Relaxed point defects in LaAsSe3Ca3 (I-43m)

Each is one defect in a periodic cell, named by the atoms that it adds and removes. Nearby atoms may have rearranged, and its site needn't be the most stable one. Unless it was free, the lattice is the bulk crystal's, which may come from another functional.

One Se vacancy (As8Ca24La8Se23, net moment 1 μB), relaxed in r2SCAN+rVV10:
63
Lattice="0 0 -11.9869 0 11.9869 0 11.9869 11.9869 -11.9869" pbc="T T T"
Se 10.489 19.424 -22.466
As 10.504 13.503 -22.444
Ca 10.395 13.473 -19.502
Se 10.562 16.446 -19.483
Ca 10.459 19.471 -19.473
Se 10.503 10.503 -19.417
Se 10.52 13.49 -16.558
La 4.504 4.504 -16.488
La 7.485 7.485 -16.484
Ca 4.503 10.465 -16.486
Ca 10.492 10.492 -16.459
Se 7.497 10.551 -16.482
Ca 7.488 13.505 -16.48
As 7.503 16.464 -16.476
Ca 10.465 16.49 -16.486
Se 10.551 19.484 -16.482
As 1.514 1.514 -13.473
Ca 4.506 7.485 -13.506
La 1.49 10.482 -13.474
Se 4.549 10.487 -13.492
Ca 7.51 10.489 -13.48
As 10.48 10.48 -13.496
Ca 4.487 13.478 -13.48
Se 7.435 13.49 -13.493
La 10.482 13.477 -13.474
Ca 7.485 16.493 -13.506
Se 10.487 16.536 -13.492
Ca 10.489 19.497 -13.48
Se 4.485 4.485 -13.431
Se 7.497 7.497 -13.429
La 1.503 1.503 -10.549
Se 1.503 4.549 -10.469
Ca 4.504 4.504 -10.475
Ca 1.495 7.516 -10.505
Se 4.487 7.498 -10.545
Ca 7.487 7.487 -10.475
As 1.516 10.504 -10.457
Ca 4.48 10.493 -10.499
Se 7.437 10.489 -10.479
La 10.496 10.496 -10.498
Se 4.549 13.49 -10.469
Ca 7.516 13.482 -10.505
Se 7.498 16.474 -10.545
Ca 10.493 16.467 -10.499
As 4.452 4.452 -7.511
Ca 1.512 4.601 -7.494
Se 1.437 7.498 -7.497
La 4.514 7.482 -7.487
As 7.504 7.504 -7.507
Ca 1.486 10.395 -7.515
Ca 7.484 10.459 -7.486
Se 4.459 10.562 -7.496
Se 7.498 13.424 -7.497
Ca 4.601 13.498 -7.494
La 7.482 16.501 -7.487
Se 1.503 10.52 -4.571
Se 1.437 4.464 -4.518
Ca 1.518 7.488 -4.493
As 4.478 7.503 -4.489
Se 4.464 13.424 -4.518
Ca 1.499 1.499 -4.393
Ca 1.491 4.487 -1.493
Se 1.503 7.435 -1.506
